Relaxed crystal structures

BaPd (Cmcm), relaxed in r2SCAN:
{"group": "Cmcm", "cell": {"a": 4.426, "b": 11.828, "c": 4.68}, "sites": [["Ba", "4c", 0, 0.1376, 0.25], ["Pd", "4c", 0, 0.431, 0.25]]}

BaCuP (P63/mmc), relaxed in r2SCAN:
{"group": "P6_3/mmc", "cell": {"a": 4.189, "c": 9.21}, "sites": [["Ba", "2a", 0, 0, 0], ["Cu", "2c", "1/3", "2/3", 0.25], ["P", "2d", "1/3", "2/3", 0.75]]}

BaAgBi (P63/mmc), relaxed in r2SCAN:
{"group": "P6_3/mmc", "cell": {"a": 4.983, "c": 9.35}, "sites": [["Ba", "2a", 0, 0, 0], ["Ag", "2c", "1/3", "2/3", 0.25], ["Bi", "2d", "1/3", "2/3", 0.75]]}

Ba2Rh3Bi (R-3m), relaxed in r2SCAN:
{"group": "R-3m", "cell": {"a": 6.033, "c": 13.016}, "sites": [["Ba", "6c", 0, 0, 0.371], ["Rh", "9d", 0.5, 0, 0.5], ["Bi", "3a", 0, 0, 0]]}

BaRh2C (P4/mmm), relaxed in r2SCAN:
{"group": "P4/mmm", "cell": {"a": 3.984, "c": 5.125}, "sites": [["Ba", "1d", 0.5, 0.5, 0.5], ["Rh", "2f", 0, 0.5, 0], ["C", "1a", 0, 0, 0]]}

BaRuRhN (Pmmm), relaxed in r2SCAN:
{"group": "Pmmm", "cell": {"a": 3.907, "b": 3.978, "c": 5.221}, "sites": [["Ba", "1h", 0.5, 0.5, 0.5], ["Ru", "1b", 0.5, 0, 0], ["Rh", "1e", 0, 0.5, 0], ["N", "1a", 0, 0, 0]]}

BaIr2Si (P4mm), relaxed in r2SCAN:
{"group": "P4mm", "cell": {"a": 3.933, "c": 5.887}, "sites": [["Ba", "1b", 0.5, 0.5, 0.53], ["Ir", "2c", 0.5, 0, -0.0075], ["Si", "1a", 0, 0, 0.2064]]}

Ba3Rh4 (Immm), relaxed in r2SCAN:
{"group": "Immm", "cell": {"a": 4.904, "b": 17.916, "c": 4.468}, "sites": [["Ba", "2c", 0.5, 0.5, 0], ["Ba", "4g", 0, 0.1864, 0], ["Rh", "4g", 0, 0.3754, 0], ["Rh", "4h", 0, 0.4293, 0.5]]}

Ba3Ir4 (Immm), relaxed in r2SCAN:
{"group": "Immm", "cell": {"a": 5.021, "b": 17.896, "c": 4.456}, "sites": [["Ba", "2c", 0.5, 0.5, 0], ["Ba", "4g", 0, 0.188, 0], ["Ir", "4g", 0, 0.3777, 0], ["Ir", "4h", 0, 0.4293, 0.5]]}

Ba2CaIr4 (Immm), relaxed in r2SCAN:
{"group": "Immm", "cell": {"a": 4.702, "b": 18.391, "c": 4.423}, "sites": [["Ca", "2c", 0.5, 0.5, 0], ["Ba", "4g", 0, 0.1843, 0], ["Ir", "4g", 0, 0.3836, 0], ["Ir", "4h", 0, 0.4326, 0.5]]}

Ba3Ir4 (R-3m), relaxed in r2SCAN:
{"group": "R-3m", "cell": {"a": 4.331, "c": 41.308}, "sites": [["Ba", "3a", 0, 0, 0], ["Ba", "6c", 0, 0, 0.1113], ["Ir", "6c", 0, 0, 0.2737], ["Ir", "6c", 0, 0, 0.393]]}

Ba2Pt2S (R-3m), relaxed in HSE06:
{"group": "R-3m", "cell": {"a": 4.431, "c": 25.14}, "sites": [["Ba", "6c", 0, 0, 0.0913], ["Pt", "6c", 0, 0, 0.3329], ["S", "3b", 0, 0, 0.5]]}

Ba2Rh3PdH (R3m), relaxed in r2SCAN:
{"group": "R3m", "cell": {"a": 5.678, "c": 13.816}, "sites": [["Ba", "3a", 0, 0, 0.375], ["Ba", "3a", 0, 0, 0.6227], ["Rh", "9b", 0.4917, 0.5083, 0.5004], ["Pd", "3a", 0, 0, -0.0045], ["H", "3a", 0, 0, 0.1304]]}
